Relaxed structures: Fm-3m Ag(111) on C2/c CaGa4O7(110)

6 cells of Ag(111) on 1 of CaGa4O7(110), with [01-1] along [001]; the film is strained by +4.5% and −3.1% in the plane and −0.3% along its normal. The learned potential PET-MAD placed the film on the substrate, for up to three pairs of terminations. DFT then relaxed up to 6 Å on each side of the interface, with the rest of the substrate held and the rest of the film rigid, and the same atoms of each slab alone.

The interface (30 Ag, 6 Ca, 24 Ga and 42 O atoms), relaxed in r2SCAN+rVV10:
102
Lattice="5.6186 0 0 -1.6825 7.8005 0 0 0 46.08" pbc="T T F"
O 3.263 6.097 6.753
O 2.579 1.965 7.447
Ga -0.853 5.439 7.366
O 0.395 6.653 7.689
Ca 0.824 0.829 7.867
O -0.76 3.865 8.228
Ga 2.114 6.284 8.179
Ga 3.131 3.064 8.677
O 2.031 4.598 9.05
O 3.022 7.569 9.104
Ga 0.437 3.843 9.698
O 0.767 2.062 9.862
O 3.601 2.489 10.38
Ga 4.113 0.732 10.512
O -0.192 4.8 11.082
O 0.786 7.767 11.061
Ga 1.304 1.359 11.466
O 5.265 0.642 11.986
Ga 0.664 6.132 11.971
Ca 3.658 3.85 12.272
O 2.391 5.765 12.463
O 1.89 2.442 12.782
Ga 3.473 7.047 13.243
O -0.418 6.465 13.435
O -0.694 3.424 14.149
Ga 1.034 2.841 14.341
O 2.618 7.447 14.802
O 2.116 4.124 15.121
Ca 0.849 6.039 15.312
O 0.925 1.446 15.597
Ga 3.843 3.757 15.613
Ga 4.893 0.714 16.132
O 3.734 2.123 16.538
O -0.92 5.11 16.485
Ga 2.084 1.384 17.063
O 0.849 7.409 17.214
O 5.341 0.008 17.768
Ga 4.106 6.033 17.919
O 2.455 5.293 18.445
O 1.491 2.307 18.497
Ga 1.296 6.703 18.85
Ga 2.346 3.66 19.37
O -0.354 5.971 19.385
Ca -0.278 1.378 19.67
O 4.074 3.292 19.861
O 1.89 7.77 20.18
Ga -0.463 4.575 20.641
O 1.265 3.993 20.834
O 0.989 0.952 21.547
Ga 2.717 0.369 21.739
O 4.3 4.974 22.201
O 3.798 1.652 22.52
Ca 2.531 3.567 22.71
Ga -0.097 1.284 22.998
O 0.937 6.763 22.973
Ga -0.723 6.054 23.504
O 0.737 2.653 23.849
O 3.743 7.458 23.94
Ga 2.088 6.689 24.441
O 2.588 4.947 24.645
O -0.238 5.35 25.121
Ga 0.154 3.569 25.282
O 1.461 7.629 25.847
O 4.14 2.862 25.888
Ga 3.001 4.308 26.339
Ga 3.989 1.187 26.711
O 1.342 3.49 26.7
Ca -0.39 6.734 26.927
O 0.093 0.817 27.209
O 3.585 5.346 27.695
Ga 1.124 2.157 27.989
O 2.846 1.423 28.135
Ag 2.219 5.446 29.688
Ag -0.624 5.431 29.934
Ag 2.482 0.101 30.044
Ag 5.296 0.315 29.971
Ag 3.613 2.869 29.98
Ag 0.76 2.985 30.248
Ag 3.578 6.429 32.249
Ag 3.821 1.223 32.32
Ag 2.282 3.856 32.346
Ag 0.794 6.366 32.292
Ag 1.022 1.184 32.369
Ag -0.594 3.855 32.406
Ag -0.426 2.173 34.666
Ag 2.384 2.173 34.666
Ag 0.886 4.773 34.666
Ag 3.696 4.773 34.666
Ag -0.611 7.373 34.666
Ag 2.198 7.373 34.666
Ag 2.496 0.523 36.99
Ag 5.305 0.523 36.99
Ag 0.999 3.124 36.99
Ag 3.808 3.124 36.99
Ag -0.498 5.724 36.99
Ag 2.311 5.724 36.99
Ag 1.099 1.47 39.333
Ag 3.908 1.47 39.333
Ag -0.399 4.07 39.333
Ag 2.411 4.07 39.333
Ag 0.913 6.671 39.333
Ag 3.723 6.671 39.333

The slab of C2/c CaGa4O7(110) alone (6 Ca, 24 Ga and 42 O atoms), relaxed in r2SCAN+rVV10:
72
Lattice="5.6186 0 0 -1.6825 7.8005 0 0 0 34.56" pbc="T T F"
O 3.263 6.097 6.544
O 2.579 1.965 7.237
Ga -0.853 5.439 7.157
O 0.395 6.653 7.48
Ca 0.824 0.829 7.657
O -0.76 3.865 8.019
Ga 2.114 6.284 7.97
Ga 3.131 3.064 8.468
O 2.031 4.598 8.84
O 3.022 7.569 8.895
Ga 0.437 3.843 9.489
O 0.767 2.062 9.652
O 3.601 2.489 10.171
Ga 4.113 0.732 10.303
O -0.192 4.8 10.872
O 0.786 7.767 10.852
Ga 1.304 1.359 11.256
O 5.265 0.642 11.777
Ga 0.664 6.132 11.762
Ca 3.658 3.85 12.063
O 2.391 5.765 12.254
O 1.89 2.442 12.572
Ga 3.473 7.047 13.034
O -0.418 6.465 13.226
O -0.694 3.424 13.939
Ga 1.034 2.841 14.132
O 2.618 7.447 14.593
O 2.116 4.124 14.912
Ca 0.849 6.039 15.103
O 0.925 1.446 15.388
Ga 3.843 3.757 15.403
Ga 4.893 0.714 15.923
O 3.734 2.123 16.328
O -0.92 5.11 16.276
Ga 2.084 1.384 16.854
O 0.849 7.409 17.005
O 5.341 0.008 17.559
Ga 4.106 6.033 17.71
O 2.455 5.293 18.235
O 1.491 2.307 18.288
Ga 1.296 6.703 18.641
Ga 2.346 3.66 19.16
O -0.354 5.971 19.176
Ca -0.278 1.378 19.461
O 4.074 3.292 19.652
O 1.89 7.77 19.971
Ga -0.463 4.575 20.432
O 1.265 3.993 20.624
O 0.989 0.952 21.338
Ga 2.717 0.369 21.53
O 4.3 4.974 21.991
O 3.798 1.652 22.31
Ca 2.531 3.567 22.501
Ga -0.1 1.27 22.793
O 0.93 6.776 22.774
Ga -0.728 6.06 23.299
O 0.759 2.607 23.686
O 3.722 7.445 23.719
Ga 2.076 6.677 24.251
O 2.586 4.92 24.391
O -0.194 5.354 24.904
Ga 0.131 3.573 25.063
O 4.157 2.809 25.71
O 1.479 7.639 25.66
Ga 3.054 4.341 26.088
O 1.327 3.542 26.533
Ga 4.07 1.125 26.582
Ca -0.264 6.581 26.896
O 0.166 0.748 27.082
O 3.629 5.419 27.325
Ga 1.423 1.959 27.372
O 2.919 1.317 28.007

The strained slab of Fm-3m Ag(111) alone (30 Ag atoms), relaxed in r2SCAN+rVV10:
30
Lattice="5.6186 0 0 -1.6825 7.8005 0 0 0 22.4" pbc="T T F"
Ag 2.345 0.281 6.529
Ag 5.153 0.277 6.532
Ag 0.847 2.877 6.534
Ag 3.656 2.882 6.53
Ag -0.649 5.483 6.531
Ag 2.16 5.478 6.532
Ag 0.951 1.219 8.875
Ag 3.761 1.221 8.873
Ag -0.547 3.822 8.873
Ag 2.263 3.82 8.875
Ag 0.766 6.423 8.874
Ag 3.575 6.42 8.875
Ag -0.44 2.166 11.203
Ag 2.369 2.166 11.203
Ag 0.872 4.766 11.203
Ag 3.682 4.766 11.203
Ag -0.625 7.367 11.203
Ag 2.184 7.367 11.203
Ag 2.482 0.517 13.527
Ag 5.291 0.517 13.527
Ag 0.985 3.117 13.527
Ag 3.794 3.117 13.527
Ag -0.512 5.717 13.527
Ag 2.297 5.717 13.527
Ag 1.085 1.463 15.871
Ag 3.894 1.463 15.871
Ag -0.413 4.064 15.871
Ag 2.397 4.064 15.871
Ag 0.899 6.664 15.871
Ag 3.709 6.664 15.871
